Relaxed structures from a DFT study of Li on Rh's site at the intrinsic stacking fault on (111) in Rh (Fm-3m)

They can include metastable forms and reference structures, such as a clean host or a free molecule. Learned potentials proposed many of the starting structures, and made any amorphous part.

A guest at one site (LiRh131), relaxed in r2SCAN:
132
Lattice="8.0634 -4.6554 0 0 9.3109 0 0 0 24.1441" pbc="T T T"
Rh 4.032 -2.327 -0.001
Rh 6.719 -2.328 0
Rh 0.001 0 -0.002
Rh 2.687 0 -0.002
Rh 5.376 0 -0.001
Rh 1.344 2.327 -0.002
Rh 4.032 2.328 0
Rh 6.719 2.328 -0.001
Rh 0 4.656 -0.001
Rh 2.687 4.656 -0.001
Rh 5.376 4.655 -0.001
Rh 1.344 6.983 0
Rh 5.375 -3.103 2.195
Rh 1.344 -0.776 2.195
Rh 4.034 -0.777 2.196
Rh 6.719 -0.776 2.195
Rh 0 1.552 2.195
Rh 2.688 1.552 2.195
Rh 5.376 1.552 2.195
Rh 1.344 3.882 2.196
Rh 4.032 3.88 2.195
Rh 6.717 3.878 2.196
Rh 0 6.207 2.195
Rh 2.688 6.207 2.195
Rh 2.689 -1.55 4.388
Rh 5.379 -1.554 4.398
Rh 1.344 0.776 4.397
Rh 4.031 0.774 4.388
Rh 6.72 0.776 4.391
Rh 0.002 3.104 4.388
Rh 2.686 3.104 4.388
Rh 5.372 3.101 4.398
Rh 8.062 3.105 4.388
Rh 1.344 5.436 4.398
Rh 4.032 5.431 4.391
Rh 6.721 5.43 4.388
Rh 6.714 -2.324 6.581
Rh 0.001 0.001 6.593
Rh 2.686 0.001 6.593
Rh 5.374 0.002 6.592
Rh 8.062 -0.003 6.592
Rh 1.344 2.326 6.593
Rh 4.038 2.331 6.581
Rh 6.722 2.328 6.592
Rh 2.689 4.653 6.592
Rh 5.377 4.658 6.592
Rh 1.344 6.976 6.581
Rh 4.029 6.984 6.592
Rh 5.38 -3.102 8.785
Rh 1.344 -0.766 8.793
Rh 4.018 -0.768 8.789
Rh 6.72 -0.781 8.785
Rh 0.009 1.547 8.793
Rh 2.679 1.547 8.793
Rh 5.371 1.554 8.785
Rh 1.344 3.864 8.789
Rh 4.031 3.874 8.785
Rh 6.733 3.887 8.789
Rh 0.004 6.21 8.785
Rh 2.684 6.21 8.785
Rh 6.734 -3.883 10.968
Rh 5.374 -1.551 10.97
Rh 2.684 -1.538 10.968
Li 1.344 0.776 10.979
Rh 4.018 0.773 10.968
Rh 6.72 0.776 10.967
Rh 0.01 3.093 10.968
Rh 2.678 3.093 10.968
Rh 5.377 3.104 10.97
Rh 1.344 5.43 10.97
Rh 4.032 5.431 10.967
Rh 0.004 7.773 10.968
Rh 5.381 -3.103 13.17
Rh 1.344 -0.77 13.154
Rh 4.026 -0.772 13.164
Rh 6.721 -0.781 13.17
Rh 0.005 1.549 13.154
Rh 2.682 1.549 13.154
Rh 5.371 1.552 13.17
Rh 1.344 3.873 13.164
Rh 4.03 3.875 13.17
Rh 6.726 3.883 13.164
Rh 0.003 6.211 13.17
Rh 2.685 6.211 13.17
Rh 1.344 0.776 15.335
Rh 6.72 -3.88 15.36
Rh 2.688 -1.551 15.36
Rh 5.375 -1.551 15.358
Rh 4.031 0.776 15.36
Rh 6.72 0.776 15.359
Rh 0 3.103 15.36
Rh 2.687 3.103 15.36
Rh 5.376 3.104 15.358
Rh 1.344 5.431 15.358
Rh 4.032 5.431 15.359
Rh 0 7.76 15.36
Rh 4.031 -2.326 17.55
Rh 5.374 0 17.55
Rh 6.72 2.329 17.55
Rh 0.001 4.654 17.55
Rh 2.687 4.654 17.55
Rh 5.377 4.655 17.55
Rh 6.719 -2.328 17.555
Rh 0.003 0.002 17.551
Rh 2.685 0.002 17.551
Rh 1.344 2.325 17.551
Rh 4.032 2.328 17.555
Rh 1.344 6.983 17.555
Rh 4.031 -0.776 19.749
Rh 1.344 3.879 19.749
Rh 6.72 3.88 19.749
Rh 5.375 -3.103 19.75
Rh 1.344 -0.776 19.752
Rh 6.719 -0.776 19.75
Rh 0 1.552 19.752
Rh 2.688 1.552 19.752
Rh 5.376 1.552 19.75
Rh 4.032 3.88 19.75
Rh 0 6.207 19.75
Rh 2.688 6.207 19.75
Rh 6.719 -3.88 21.947
Rh 2.688 -1.552 21.947
Rh 5.375 -1.551 21.947
Rh 1.344 0.776 21.947
Rh 4.032 0.776 21.947
Rh 6.72 0.776 21.946
Rh 0 3.104 21.947
Rh 2.688 3.104 21.947
Rh 5.377 3.104 21.947
Rh 1.344 5.43 21.947
Rh 4.032 5.431 21.946
Rh 0 7.759 21.947

A guest at one site (LiRh131), relaxed in r2SCAN:
132
Lattice="8.0634 -4.6554 0 0 9.3109 0 0 0 24.1441" pbc="T T T"
Rh 4.031 -2.328 0.001
Rh 6.72 -2.327 0.001
Rh 2.688 0 0
Rh 5.377 -0.001 0.001
Rh 1.344 2.327 0
Rh 4.031 2.327 0
Rh 6.719 2.328 0.001
Rh 0 4.655 0.001
Rh 2.688 4.657 0.001
Rh 5.376 4.655 0.001
Rh 8.062 4.655 0.001
Rh 1.344 6.983 0.001
Rh 5.376 -3.104 2.195
Rh 1.342 -0.776 2.192
Rh 4.033 -0.776 2.192
Rh 6.724 -0.778 2.203
Rh -0.001 1.55 2.192
Rh 2.688 1.552 2.198
Rh 5.376 1.55 2.192
Rh 1.345 3.881 2.192
Rh 4.031 3.881 2.192
Rh 6.715 3.877 2.203
Rh 0 6.207 2.195
Rh 2.688 6.212 2.203
Rh 6.723 -3.876 4.393
Rh 5.371 -1.55 4.393
Rh 8.061 -1.55 4.384
Rh 1.346 0.777 4.391
Rh 4.029 0.777 4.391
Rh 6.716 0.779 4.393
Rh 2.688 3.101 4.391
Rh 5.378 3.105 4.384
Rh 1.343 5.427 4.393
Rh 4.033 5.427 4.393
Rh 0.004 7.761 4.393
Rh 2.688 7.756 4.384
Rh 6.72 -2.324 6.59
Rh 0.012 0.007 6.597
Rh 2.688 0.004 6.59
Rh 5.364 0.007 6.597
Rh 8.061 -0.002 6.59
Rh 1.347 2.326 6.59
Rh 4.028 2.326 6.59
Rh 6.719 2.331 6.59
Rh 2.688 4.642 6.597
Rh 5.378 4.653 6.59
Rh 1.347 6.982 6.59
Rh 4.029 6.982 6.59
Rh 5.376 -3.104 8.777
Rh 1.356 -0.756 8.779
Rh 4.019 -0.756 8.779
Rh 6.72 -0.776 8.78
Rh 0.023 1.553 8.779
Li 2.688 1.552 8.774
Rh 5.352 1.553 8.779
Rh 1.355 3.859 8.779
Rh 4.021 3.859 8.779
Rh 6.72 3.88 8.78
Rh 0 6.207 8.777
Rh 2.688 6.207 8.78
Rh 6.723 -3.882 10.963
Rh 2.688 -1.546 10.955
Rh 5.376 -1.548 10.963
Rh 1.356 0.783 10.953
Rh 4.02 0.783 10.953
Rh 6.716 0.774 10.963
Rh 0.005 3.101 10.955
Rh 2.688 3.09 10.953
Rh 5.37 3.101 10.955
Rh 1.347 5.43 10.963
Rh 4.028 5.43 10.963
Rh 0 7.763 10.963
Rh 5.376 -3.104 13.173
Rh 1.344 -0.776 13.171
Rh 4.032 -0.776 13.171
Rh 6.718 -0.775 13.172
Rh 0 1.552 13.171
Rh 2.688 1.552 13.151
Rh 5.376 1.552 13.171
Rh 1.344 3.88 13.171
Rh 4.032 3.88 13.171
Rh 6.721 3.88 13.172
Rh 0 6.207 13.173
Rh 2.688 6.206 13.172
Rh 6.719 -3.879 15.361
Rh 2.688 -1.552 15.362
Rh 5.375 -1.552 15.361
Rh 1.344 0.776 15.359
Rh 4.031 0.776 15.359
Rh 6.72 0.777 15.361
Rh 0 3.104 15.362
Rh 2.688 3.103 15.359
Rh 5.376 3.104 15.362
Rh 1.343 5.431 15.361
Rh 4.033 5.431 15.361
Rh 0.001 7.758 15.361
Rh 4.031 -2.326 17.554
Rh 6.721 -2.328 17.554
Rh 0.001 0 17.554
Rh 2.688 0.001 17.554
Rh 5.375 0 17.554
Rh 1.345 2.327 17.554
Rh 4.031 2.327 17.554
Rh 6.718 2.327 17.554
Rh 0.001 4.654 17.554
Rh 2.688 4.655 17.554
Rh 5.375 4.654 17.554
Rh 1.344 6.984 17.554
Rh 5.376 -3.104 19.753
Rh 1.344 -0.777 19.753
Rh 4.032 -0.777 19.753
Rh 6.719 -0.776 19.754
Rh -0.001 1.552 19.753
Rh 2.688 1.552 19.753
Rh 5.376 1.552 19.753
Rh 1.343 3.88 19.753
Rh 4.032 3.88 19.753
Rh 6.72 3.88 19.754
Rh 0 6.207 19.753
Rh 2.688 6.207 19.754
Rh 6.72 -3.88 21.95
Rh 2.688 -1.552 21.95
Rh 5.376 -1.552 21.95
Rh 1.344 0.776 21.947
Rh 4.031 0.776 21.947
Rh 6.719 0.776 21.95
Rh 0 3.103 21.95
Rh 2.688 3.103 21.947
Rh 5.375 3.103 21.95
Rh 1.344 5.431 21.95
Rh 4.032 5.431 21.95
Rh 0 7.759 21.95

A guest at one site (LiRh131), relaxed in r2SCAN:
132
Lattice="8.0634 -4.6554 0 0 9.3109 0 0 0 24.1441" pbc="T T T"
Rh 4.035 -2.33 0.008
Rh 6.721 -2.327 -0.002
Rh 0 0 0.005
Rh 2.688 -0.001 -0.002
Rh 5.376 0 0
Rh 1.343 2.328 -0.002
Rh 4.028 2.326 0.008
Rh 6.718 2.328 -0.002
Rh 0 4.66 0.008
Rh 2.688 4.655 0
Rh 5.376 4.654 -0.002
Rh 1.345 6.984 -0.002
Rh 5.373 -3.102 2.189
Rh 1.342 -0.775 2.196
Rh 4.029 -0.772 2.197
Rh 6.718 -0.781 2.197
Rh 0 1.55 2.196
Rh 2.69 1.553 2.189
Rh 5.381 1.553 2.197
Rh 1.346 3.875 2.197
Rh 4.035 3.883 2.197
Rh 6.721 3.881 2.196
Rh 0 6.204 2.189
Rh 2.683 6.208 2.197
Rh 6.726 -3.883 4.394
Rh 5.374 -1.555 4.391
Rh 2.677 -1.545 4.399
Rh 1.338 0.772 4.394
Rh 4.03 0.779 4.391
Rh 6.723 0.776 4.391
Rh 0 3.091 4.399
Rh 2.69 3.1 4.391
Rh 5.387 3.11 4.399
Rh 1.34 5.431 4.391
Rh 4.034 5.435 4.391
Rh 0 7.766 4.394
Rh 4.031 -2.327 6.584
Rh 6.728 -2.343 6.584
Li 0 0 6.579
Rh 2.67 0 6.584
Rh 5.376 0 6.584
Rh 1.335 2.312 6.584
Rh 4.032 2.328 6.584
Rh 6.729 2.343 6.584
Rh 0 4.655 6.584
Rh 2.688 4.655 6.584
Rh 5.393 4.656 6.584
Rh 1.335 6.998 6.584
Rh 5.386 -3.109 8.763
Rh 1.334 -0.77 8.767
Rh 4.029 -0.78 8.771
Rh 6.724 -0.776 8.771
Rh 0 1.54 8.767
Rh 2.678 1.546 8.763
Rh 5.374 1.556 8.771
Rh 1.339 3.879 8.771
Rh 4.035 3.876 8.771
Rh 6.729 3.885 8.767
Rh 0 6.219 8.763
Rh 2.69 6.212 8.771
Rh 6.72 -3.88 10.963
Rh 2.687 -1.551 10.971
Rh 5.378 -1.552 10.959
Rh 1.344 0.776 10.963
Rh 4.03 0.774 10.959
Rh 6.719 0.778 10.959
Rh 0 3.103 10.971
Rh 2.685 3.103 10.959
Rh 5.377 3.104 10.971
Rh 1.345 5.434 10.959
Rh 4.033 5.429 10.959
Rh 0 7.759 10.963
Rh 5.373 -3.102 13.175
Rh 1.345 -0.776 13.173
Rh 4.031 -0.776 13.171
Rh 6.72 -0.777 13.171
Rh 0 1.553 13.173
Rh 2.69 1.553 13.175
Rh 5.376 1.553 13.171
Rh 1.344 3.878 13.171
Rh 4.033 3.88 13.171
Rh 6.719 3.879 13.173
Rh 0 6.204 13.175
Rh 2.687 6.208 13.171
Rh 6.719 -3.879 15.363
Rh 2.689 -1.552 15.365
Rh 5.377 -1.552 15.363
Rh 1.344 0.776 15.363
Rh 4.031 0.775 15.363
Rh 6.719 0.777 15.363
Rh 0 3.105 15.365
Rh 2.686 3.104 15.363
Rh 5.375 3.103 15.365
Rh 1.345 5.432 15.363
Rh 4.032 5.43 15.363
Rh 0 7.759 15.363
Rh 4.032 -2.328 17.558
Rh 6.719 -2.328 17.556
Rh 0 0 17.556
Rh 2.688 0 17.556
Rh 5.376 0 17.556
Rh 1.344 2.327 17.556
Rh 4.032 2.328 17.558
Rh 6.72 2.328 17.556
Rh 0 4.656 17.558
Rh 2.688 4.655 17.556
Rh 5.376 4.656 17.556
Rh 1.343 6.983 17.556
Rh 5.376 -3.104 19.756
Rh 1.344 -0.776 19.752
Rh 4.032 -0.776 19.756
Rh 6.72 -0.776 19.756
Rh 0 1.552 19.752
Rh 2.688 1.552 19.756
Rh 5.375 1.552 19.756
Rh 1.344 3.88 19.756
Rh 4.032 3.879 19.756
Rh 6.72 3.88 19.752
Rh 0 6.207 19.756
Rh 2.688 6.207 19.756
Rh 6.72 -3.88 21.95
Rh 2.688 -1.552 21.951
Rh 5.375 -1.552 21.951
Rh 1.343 0.776 21.95
Rh 4.032 0.776 21.951
Rh 6.72 0.776 21.951
Rh 0 3.104 21.951
Rh 2.688 3.104 21.951
Rh 5.375 3.103 21.951
Rh 1.344 5.431 21.951
Rh 4.032 5.431 21.951
Rh 0 7.76 21.95

A guest at one site (LiRh131), relaxed in r2SCAN:
132
Lattice="8.0634 -4.6554 0 0 9.3109 0 0 0 24.1441" pbc="T T T"
Rh 6.721 -2.325 0.003
Rh 0.012 0.007 0.01
Rh 2.688 0.007 0.006
Rh 5.364 0.007 0.01
Rh 8.062 -0.003 0.003
Rh 1.35 2.324 0.006
Rh 4.026 2.324 0.006
Rh 6.718 2.331 0.003
Rh 2.688 4.642 0.01
Rh 5.377 4.652 0.003
Rh 1.347 6.983 0.003
Rh 4.028 6.983 0.003
Rh 5.376 -3.104 2.192
Rh 1.353 -0.76 2.192
Rh 4.023 -0.76 2.192
Rh 6.72 -0.776 2.192
Rh 0.018 1.552 2.192
Li 2.688 1.552 2.193
Rh 5.357 1.552 2.192
Rh 1.353 3.864 2.192
Rh 4.022 3.864 2.192
Rh 6.719 3.879 2.192
Rh 0 6.207 2.192
Rh 2.688 6.207 2.192
Rh 2.688 -1.539 4.375
Rh 5.378 -1.549 4.382
Rh 1.35 0.779 4.38
Rh 4.026 0.779 4.38
Rh 6.718 0.773 4.382
Rh 0.011 3.097 4.375
Rh 2.688 3.097 4.38
Rh 5.364 3.097 4.375
Rh 8.061 3.107 4.382
Rh 1.348 5.432 4.382
Rh 4.028 5.432 4.382
Rh 6.721 5.428 4.382
Rh 4.034 -2.323 6.579
Rh 6.723 -2.332 6.579
Rh 2.688 0.002 6.579
Rh 5.378 -0.001 6.588
Rh 1.345 2.327 6.579
Rh 4.03 2.327 6.579
Rh 6.716 2.324 6.579
Rh 0.005 4.655 6.579
Rh 2.688 4.658 6.588
Rh 5.37 4.655 6.579
Rh 8.062 4.654 6.588
Rh 1.342 6.988 6.579
Rh 5.376 -3.104 8.774
Rh 1.345 -0.777 8.776
Rh 4.03 -0.777 8.776
Rh 6.716 -0.774 8.766
Rh 0 1.553 8.776
Rh 2.688 1.552 8.769
Rh 5.376 1.553 8.776
Rh 1.342 3.879 8.776
Rh 4.033 3.879 8.776
Rh 6.723 3.881 8.766
Rh 0 6.207 8.774
Rh 2.688 6.203 8.766
Rh 6.72 -3.879 10.964
Rh 2.688 -1.552 10.962
Rh 5.375 -1.552 10.964
Rh 1.344 0.776 10.964
Rh 4.031 0.776 10.964
Rh 6.719 0.776 10.964
Rh 0 3.104 10.962
Rh 2.688 3.103 10.964
Rh 5.375 3.104 10.962
Rh 1.344 5.431 10.964
Rh 4.032 5.431 10.964
Rh 0 7.759 10.964
Rh 5.376 -3.104 13.172
Rh 1.344 -0.776 13.175
Rh 4.032 -0.776 13.175
Rh 6.719 -0.776 13.176
Rh 0 1.552 13.175
Rh 2.688 1.552 13.173
Rh 5.376 1.552 13.175
Rh 1.344 3.88 13.175
Rh 4.032 3.88 13.175
Rh 6.72 3.88 13.176
Rh 0 6.207 13.172
Rh 2.688 6.207 13.176
Rh 6.719 -3.88 15.367
Rh 2.688 -1.552 15.366
Rh 5.376 -1.552 15.367
Rh 1.345 0.776 15.363
Rh 4.031 0.776 15.363
Rh 6.72 0.775 15.367
Rh 0 3.104 15.366
Rh 2.688 3.103 15.363
Rh 5.376 3.104 15.366
Rh 1.344 5.432 15.367
Rh 4.032 5.432 15.367
Rh -0.001 7.759 15.367
Rh 4.032 -2.327 17.559
Rh 6.72 -2.328 17.559
Rh 0 0 17.559
Rh 2.688 0 17.558
Rh 5.376 0 17.559
Rh 1.344 2.328 17.558
Rh 4.032 2.328 17.558
Rh 6.719 2.328 17.559
Rh 0 4.655 17.559
Rh 2.688 4.655 17.559
Rh 5.375 4.655 17.559
Rh 1.344 6.983 17.559
Rh 5.376 -3.104 19.756
Rh 1.343 -0.776 19.753
Rh 4.033 -0.776 19.753
Rh 6.723 -0.778 19.764
Rh 0 1.551 19.753
Rh 2.688 1.552 19.76
Rh 5.376 1.551 19.753
Rh 1.345 3.88 19.753
Rh 4.031 3.88 19.753
Rh 6.716 3.877 19.764
Rh 0 6.207 19.756
Rh 2.688 6.211 19.764
Rh 8.06 -1.55 21.944
Rh 5.379 3.105 21.944
Rh 2.688 7.756 21.944
Rh 6.723 -3.876 21.954
Rh 5.371 -1.55 21.954
Rh 1.346 0.777 21.953
Rh 4.03 0.777 21.953
Rh 6.716 0.779 21.954
Rh 2.688 3.101 21.953
Rh 1.343 5.426 21.954
Rh 4.033 5.426 21.954
Rh 0.005 7.76 21.954

A guest at one site (LiRh131), relaxed in r2SCAN:
132
Lattice="8.0634 -4.6554 0 0 9.3109 0 0 0 24.1441" pbc="T T T"
Rh 4.032 -2.328 -0.002
Rh 6.728 -2.343 -0.002
Li 0 0 -0.002
Rh 2.67 0 -0.002
Rh 5.376 0 -0.002
Rh 1.335 2.312 -0.002
Rh 4.032 2.328 -0.002
Rh 6.728 2.343 -0.002
Rh 0 4.655 -0.002
Rh 2.688 4.655 -0.002
Rh 5.393 4.655 -0.002
Rh 1.335 6.998 -0.002
Rh 5.387 -3.11 2.18
Rh 1.337 -0.772 2.185
Rh 4.03 -0.779 2.188
Rh 6.724 -0.776 2.188
Rh 0 1.543 2.185
Rh 2.677 1.545 2.18
Rh 5.374 1.555 2.188
Rh 1.34 3.879 2.188
Rh 4.034 3.876 2.188
Rh 6.727 3.884 2.185
Rh 0 6.22 2.18
Rh 2.69 6.211 2.188
Rh 6.721 -3.88 4.383
Rh 2.692 -1.554 4.39
Rh 5.381 -1.553 4.382
Rh 1.342 0.775 4.383
Rh 4.028 0.772 4.382
Rh 6.718 0.781 4.382
Rh 0 3.108 4.39
Rh 2.683 3.102 4.382
Rh 5.372 3.101 4.39
Rh 1.345 5.437 4.382
Rh 4.035 5.427 4.382
Rh 0 7.761 4.383
Rh 4.028 -2.325 6.574
Rh 6.718 -2.328 6.585
Rh 0 0 6.577
Rh 2.688 0.001 6.585
Rh 5.376 0 6.582
Rh 1.345 2.327 6.585
Rh 4.036 2.33 6.574
Rh 6.721 2.327 6.585
Rh 0 4.651 6.574
Rh 2.688 4.655 6.582
Rh 5.376 4.657 6.585
Rh 1.343 6.983 6.585
Rh 5.374 -3.102 8.773
Rh 1.343 -0.776 8.774
Rh 4.032 -0.776 8.774
Rh 6.72 -0.776 8.774
Rh 0 1.551 8.774
Rh 2.69 1.553 8.773
Rh 5.376 1.552 8.774
Rh 1.344 3.879 8.774
Rh 4.032 3.879 8.774
Rh 6.72 3.88 8.774
Rh 0 6.205 8.773
Rh 2.688 6.207 8.774
Rh 6.72 -3.88 10.966
Rh 2.687 -1.552 10.964
Rh 5.375 -1.552 10.964
Rh 1.344 0.776 10.966
Rh 4.032 0.776 10.964
Rh 6.72 0.776 10.964
Rh 0 3.103 10.964
Rh 2.688 3.103 10.964
Rh 5.376 3.104 10.964
Rh 1.344 5.431 10.964
Rh 4.032 5.432 10.964
Rh 0 7.759 10.966
Rh 5.376 -3.104 13.177
Rh 1.344 -0.776 13.175
Rh 4.032 -0.776 13.177
Rh 6.72 -0.776 13.177
Rh 0 1.551 13.175
Rh 2.687 1.552 13.177
Rh 5.375 1.552 13.177
Rh 1.344 3.88 13.177
Rh 4.032 3.879 13.177
Rh 6.72 3.88 13.175
Rh 0 6.208 13.177
Rh 2.688 6.207 13.177
Rh 6.72 -3.88 15.366
Rh 2.69 -1.553 15.368
Rh 5.376 -1.552 15.367
Rh 1.343 0.776 15.366
Rh 4.032 0.776 15.367
Rh 6.72 0.776 15.367
Rh 0 3.106 15.368
Rh 2.688 3.103 15.367
Rh 5.374 3.102 15.368
Rh 1.344 5.431 15.367
Rh 4.032 5.431 15.367
Rh 0 7.76 15.366
Rh 4.036 -2.33 17.567
Rh 6.721 -2.327 17.556
Rh 0 0 17.563
Rh 2.688 -0.001 17.556
Rh 5.376 0 17.559
Rh 1.343 2.328 17.556
Rh 4.028 2.325 17.567
Rh 6.718 2.328 17.556
Rh 0 4.66 17.567
Rh 2.688 4.655 17.559
Rh 5.376 4.654 17.556
Rh 1.345 6.984 17.556
Rh 5.372 -3.101 19.75
Rh 1.342 -0.775 19.758
Rh 4.028 -0.772 19.759
Rh 6.718 -0.781 19.759
Rh 0 1.55 19.758
Rh 2.692 1.554 19.75
Rh 5.381 1.553 19.759
Rh 1.345 3.874 19.759
Rh 4.035 3.883 19.759
Rh 6.721 3.88 19.758
Rh 0 6.203 19.75
Rh 2.683 6.209 19.759
Rh 6.727 -3.884 21.956
Rh 5.374 -1.555 21.953
Rh 2.677 -1.545 21.961
Rh 1.337 0.772 21.956
Rh 4.03 0.779 21.953
Rh 6.724 0.776 21.953
Rh 0 3.091 21.961
Rh 2.69 3.1 21.953
Rh 5.387 3.11 21.961
Rh 1.34 5.431 21.953
Rh 4.034 5.435 21.953
Rh 0 7.767 21.956
